Relaxed structures: amorphous Sn30Ga29In29Zn12 oxide

A learned potential made each cell by melting and quenching, and DFT then relaxed it at 0 K.

A cell of the glass, with its volume free (Ga11In11O62Sn12Zn5), relaxed in r2SCAN+rVV10:
101
Lattice="10.7384 0 0 0 10.7384 0 0 0 10.7384" pbc="T T T"
O 1.162 4.612 0.022
Ga 8.291 10.5 0.274
O 7.193 2.179 0.423
O 9.014 4.319 0.397
Sn 5.53 9.126 0.439
O 9.513 1.111 0.471
O 6.887 7.367 0.556
O 4.426 0.154 0.69
O 1.535 1.587 0.793
Ga 2.636 0.119 0.933
Sn 0.342 8.407 0.893
O 6.28 4.888 1.053
In 2.585 5.492 1.354
O 9.871 6.741 1.42
O 4.477 8.103 1.726
O 7.283 9.882 1.732
Ga 5.542 6.509 1.853
In 7.533 3.441 2.042
O 1.642 7.357 2.077
In 10.647 0.944 2.23
O 10.286 9.574 2.342
In 8.292 8.085 2.444
O 2.379 10.361 2.647
O 1.336 4.551 2.697
O 4.155 5.543 2.689
O 6.162 2.135 3.033
O 6.532 7.133 3.349
O 8.917 1.806 3.359
In 0.028 6.011 3.428
In 7.269 0.392 3.546
O 8.371 4.573 3.504
In 2.578 8.513 3.574
O 0.901 1.74 3.831
O 3.57 2.611 3.79
Zn 3.714 0.573 3.921
O 5.337 10.23 3.885
O 9.175 7.075 4.114
Sn 1.836 3.501 4.323
O 7.89 9.28 4.301
Ga 4.221 5.801 4.521
Sn 5.393 2.83 4.743
Zn 7.489 5.949 4.746
O 1.075 7.508 4.8
O 4.07 7.652 4.789
Sn 5.978 8.606 4.825
Sn 9.011 3.298 4.922
O 0.023 4.323 4.901
O 5.69 4.778 4.906
Zn 9.902 8.54 5.188
O 2.513 10.168 5.166
Ga 1.171 0.667 5.308
O 2.72 5.069 5.328
O 10.363 10.451 5.584
O 7.232 2.584 5.665
O 4.624 1.325 5.847
O 6.446 7.13 6.108
O 1.837 2.32 6.165
O 8.345 4.877 6.315
O 7.508 10.64 6.403
O 9.938 2.382 6.541
In 1.759 6.614 6.549
Zn 3.255 9.649 6.842
O 9.929 7.532 6.943
O 5.129 9.345 6.866
Sn 9.24 0.584 7.022
Zn 6.805 3.851 7.224
Ga 9.537 5.773 7.33
Sn 3.635 2.017 7.426
O 4.85 3.657 7.414
Ga 0.689 3.254 7.494
O 0.519 5.122 7.514
O 3.563 6.533 7.778
O 2.456 0.425 7.947
Sn 5.52 7.534 7.868
O 1.981 8.502 7.91
Sn 6.427 10.576 8.062
O 7.185 8.624 8.384
O 10.266 10.191 8.351
O 2.38 3.275 8.481
O 8.151 1.13 8.633
O 5.057 1.188 8.647
In 9.215 8.341 8.708
O 5.979 5.857 8.84
Ga 1.283 10.042 8.767
O 7.63 3.878 8.967
In 4.062 4.753 9.019
O 10.737 2.646 9.161
O 9.096 6.202 9.227
Ga 2.779 7.541 9.401
O 4.498 8.545 9.445
Sn 8.84 2.578 9.912
O 0.826 7.221 10.023
O 6.651 10.422 10.105
Sn 7.384 5.525 10.233
Ga 1.711 2.93 10.272
O 3.549 6.198 10.441
O 3.728 3.287 10.635
Ga 10.411 5.661 10.632
O 9.334 8.994 10.646
O 1.706 9.643 10.558
In 5.252 1.886 10.655

A cell of the glass, with its volume free (Ga11In11O59Sn11Zn4), relaxed in r2SCAN+rVV10:
96
Lattice="10.5574 0 0 0 10.5574 0 0 0 10.5574" pbc="T T T"
O 1.658 3.025 0.01
In 10.116 8.893 0.24
O 2.619 0.551 0.252
O 0.05 0.548 0.524
Sn 8.736 1.254 0.493
O 4.219 8.501 0.634
Ga 6.603 9.447 0.836
In 0.076 4.003 0.939
Zn 6.69 4.363 0.929
O 8.686 3.168 1.031
O 1.248 5.704 1.013
O 4.593 5.186 1.182
O 8.454 9.855 1.402
O 3.774 2.727 1.631
O 5.601 10.517 2.003
In 2.323 1.275 2.112
O 7.803 5.498 2.058
O 10.113 7.795 2.142
O 6.331 7.996 2.171
O 0.81 2.555 2.51
O 6.214 3.309 2.749
Sn 1.1 6.529 2.797
In 4.472 8.864 2.846
O 2.478 8.082 2.892
Zn 6.472 1.353 2.952
Sn 4.339 4.166 2.976
Ga 9.252 9.136 3.016
Ga 6.826 6.548 3.147
In 8.433 3.849 3.202
O 8.48 1.744 3.34
O 10.4 4.797 3.314
O 2.492 5.066 3.346
O 0.21 10.144 3.603
O 3.119 10.551 3.615
O 5.245 5.734 3.911
O 3.407 2.812 4.23
Sn 1.354 3.554 4.179
Ga 1.653 9.104 4.204
O 8.282 9.798 4.389
O 0.746 7.272 4.683
Sn 9.566 0.871 4.798
Ga 4.007 1.12 4.837
O 5.839 1.239 4.822
O 7.33 6.99 4.921
O 5.051 8.49 4.957
O 7.674 4.397 5.054
O 0.68 1.921 5.152
Zn 6.867 9.075 5.404
Sn 5.258 6.549 5.759
In 6.639 2.823 5.874
O 1.974 4.353 5.969
Ga 8.476 5.853 6.006
Ga 1.243 6.054 6.021
O 3.289 6.623 6.049
O 1.996 9.433 5.978
O 10.161 5.103 6.193
O 8.626 2.057 6.319
O 3.449 1.298 6.531
Zn 1.54 0.756 6.637
O 9.946 10.494 6.593
O 5.248 4.365 6.866
Ga 2.843 8.142 6.938
In 3.244 3.281 7.149
O 8.805 7.434 7.085
O 6.888 9.996 7.152
O 6.102 7.282 7.454
O 1.248 7.209 7.567
In 10.366 8.746 7.604
In 9.921 3.61 7.686
O 1.177 2.432 7.808
O 7.966 4.927 7.762
Sn 8.334 0.657 7.864
O 6.638 2.203 7.949
Ga 5.719 9.055 8.266
O 3.886 8.215 8.438
Ga 6.367 4.176 8.475
O 1.571 10.252 8.49
Sn 7.853 6.881 8.793
O 3.757 2.458 8.981
O 9.154 9.727 9.019
O 9.4 1.908 9.107
O 4.754 10.443 9.101
Ga 5.477 1.56 9.336
O 10.41 4.631 9.407
O 3.213 5.432 9.366
Sn 1.146 1.397 9.537
In 1.101 6.268 9.554
O 6.479 5.69 9.723
O 9.553 7.169 9.765
O 6.636 8.352 9.8
Sn 3.042 9.463 9.851
O 5.776 3.311 10.113
O 7.013 0.658 10.234
In 4.715 6.735 10.268
O 1.482 8.244 10.269
Sn 3.566 3.773 10.499

A cell of the glass, with its volume free (Ga11In11O61Sn12Zn4), relaxed in r2SCAN+rVV10:
99
Lattice="10.881 0 0 0 10.881 0 0 0 10.881" pbc="T T T"
O 3.328 0.689 0.027
O 1.071 2.803 0.073
O 10.684 5.116 0.22
Zn 1.812 10.366 0.357
O 9.346 2.514 0.707
O 5.383 9.679 0.688
O 8.569 6.445 0.838
O 6.612 1.249 1.023
O 8.308 9.344 1.048
O 4.668 5.678 1.406
In 3.92 7.636 1.448
In 9.87 7.941 1.368
In 6.723 6.088 1.492
O 6.553 3.878 1.571
O 3.53 2.811 1.669
Sn 10.816 3.636 1.661
O 2.828 9.454 1.744
In 4.164 0.36 1.889
O 0.189 9.638 2.074
Ga 4.815 4.046 2.243
Sn 7.798 2.428 2.258
Sn 6.915 9.873 2.28
O 5.893 7.903 2.403
O 8.367 0.601 2.896
O 0.581 2.048 2.864
O 9.187 3.904 2.853
O 1.342 4.535 2.876
O 0.113 7.229 2.947
Ga 1.51 8.638 2.926
In 10.362 0.318 3.206
O 2.761 7.227 3.215
O 5.642 0.095 3.305
O 2.985 0.984 3.602
Sn 2.398 2.906 3.627
O 7.285 5.9 3.575
O 7.736 8.824 3.928
O 4.26 3.749 3.981
Ga 0.578 5.817 4.017
O 7.222 2.879 4.167
Sn 6.275 7.391 4.436
Ga 8.345 4.622 4.458
O 1.936 9.391 4.611
O 4.783 8.718 4.806
O 10.053 10.315 5.043
Ga 2.683 0.179 5.2
O 10.079 5.15 5.155
O 4.738 6.232 5.167
Sn 3.177 7.535 5.174
Zn 5.564 10.398 5.21
O 1.532 6.318 5.529
Ga 7.312 1.778 5.642
O 2.111 3.143 5.581
In 5.289 4.347 5.819
Sn 8.57 9.176 5.754
O 7.329 4.841 6.031
O 7.297 10.807 6.009
O 10.117 7.845 6.157
O 4.124 0.13 6.278
O 7.13 7.835 6.313
In 0.644 9.447 6.347
O 1.321 0.633 6.375
O 8.82 2.293 6.539
O 5.824 2.473 6.605
Sn 10.771 6.05 6.939
O 2.567 8.465 6.869
Sn 1.213 2.534 7.228
Zn 8.268 3.933 7.446
Zn 9.226 0.868 7.707
In 4.507 1.422 7.787
O 5.068 5.379 7.765
O 9.96 9.953 7.77
O 0.796 4.429 7.87
O 9.089 5.679 8.107
In 6.478 6.988 8.122
O 10.69 1.91 8.484
O 2.753 2.205 8.493
O 0.975 6.966 8.475
Sn 2.741 7.987 8.799
O 4.709 8.237 8.81
O 5.782 0.384 9.026
O 7.173 8.729 9.194
O 7.93 3.359 9.316
Ga 0.102 9.67 9.298
O 1.918 9.712 9.258
Ga 5.064 4.729 9.495
O 8.485 0.539 9.618
O 5.14 2.855 9.743
Ga 5.591 9.569 9.748
In 1.393 5.397 9.834
Sn 6.897 1.795 10.027
O 3.255 4.54 10.048
O 6.517 5.815 10
In 8.743 5.189 10.105
Ga 8.482 9.578 10.104
O 9.967 8.406 10.15
Ga 10.446 1.746 10.279
Sn 3.059 2.596 10.524
O 2.621 7.168 10.633
O 0.064 0.054 10.669

A cell of the glass, with its volume free (Ga11In11O61Sn12Zn4), relaxed in r2SCAN+rVV10:
99
Lattice="10.7135 0 0 0 10.7135 0 0 0 10.7135" pbc="T T T"
Ga 5.304 9.906 0.067
O 4.666 1.056 0.444
O 1.652 0.984 0.754
O 7.307 2.722 0.818
O 4.675 4.65 0.948
O 10.273 6.495 0.949
O 2.675 6.906 0.904
O 3.597 9.438 1.129
O 7.193 6.254 1.202
Sn 0.039 4.566 1.363
O 6.64 9.766 1.39
In 7.812 0.746 1.614
O 10.025 2.696 1.616
Sn 3.42 0.746 1.997
Ga 0.326 1.242 2.025
Zn 3.251 4.05 2.186
Ga 5.74 5.596 2.175
O 9.687 10.712 2.248
Ga 3.326 7.893 2.261
In 8.913 6.827 2.47
Zn 8.024 3.516 2.558
O 1.586 4.76 2.614
O 5.094 7.336 2.702
O 4.217 2.487 2.779
Ga 6.102 8.967 2.966
O 9.389 4.865 3.084
O 1.76 1.319 3.194
O 4.69 10.399 3.213
O 7.602 1.801 3.4
O 6.479 4.417 3.406
O 7.855 8.296 3.417
O 10.472 8.007 3.456
Ga 9.535 9.618 3.692
O 4.092 5.083 3.812
O 2.705 7.796 3.995
Sn 5.091 3.275 4.467
In 2.092 4.986 4.69
O 5.72 8.817 4.831
O 0.411 10.23 4.764
O 0.748 3.488 4.933
In 4.532 6.953 4.976
O 8.322 10.196 5.023
Sn 1.448 1.592 5.149
Sn 0.981 8.283 5.053
Ga 4.805 10.484 5.115
O 3.008 0.183 5.332
In 9.571 4.075 5.275
O 5.73 1.435 5.377
Sn 7.793 1.449 5.384
O 3.154 2.993 5.419
O 9.801 1.742 5.462
In 7.637 8.195 5.703
O 7.675 3.484 5.818
O 0.747 6.337 5.825
O 8.37 6.12 5.884
O 3.273 5.878 6.221
O 9.861 8.338 6.239
O 5.31 4.044 6.401
O 5.916 6.787 6.519
In 10.003 10.61 6.593
O 2.042 8.564 6.773
Ga 9.893 6.577 6.982
O 4.786 9.833 7.035
O 1.206 0.956 7.066
Sn 6.956 5.054 7.058
O 7.877 0.711 7.342
Sn 2.921 10.537 7.324
Sn 3.6 3.523 7.359
O 9.712 4.65 7.37
Ga 2.067 6.686 7.387
O 7.429 8.56 7.726
O 3.997 1.613 7.824
O 1.895 4.531 7.811
Zn 5.917 1.143 7.873
Zn 5.484 8.221 7.961
O 10.051 9.934 8.504
O 0.17 6.656 8.652
O 6.848 2.816 8.819
Sn 0.241 4.248 8.89
O 7.058 5.656 8.927
O 3.108 7.038 8.869
Sn 8.098 9.944 8.981
O 10.438 2.262 9.054
O 4.286 4.05 9.152
O 2.52 10.292 9.214
O 6.28 10.662 9.413
In 0.573 0.349 9.757
Sn 8.556 2.616 9.854
O 5.458 8.098 9.986
In 3.247 5.457 10.225
Ga 7.009 6.992 10.183
Ga 10.221 7.634 10.181
O 8.45 8.218 10.19
In 2.475 8.502 10.215
O 9.442 4.389 10.294
O 8.777 0.647 10.405
In 5.443 2.908 10.471
O 1.43 4.395 10.557
O 0.552 9.034 10.702
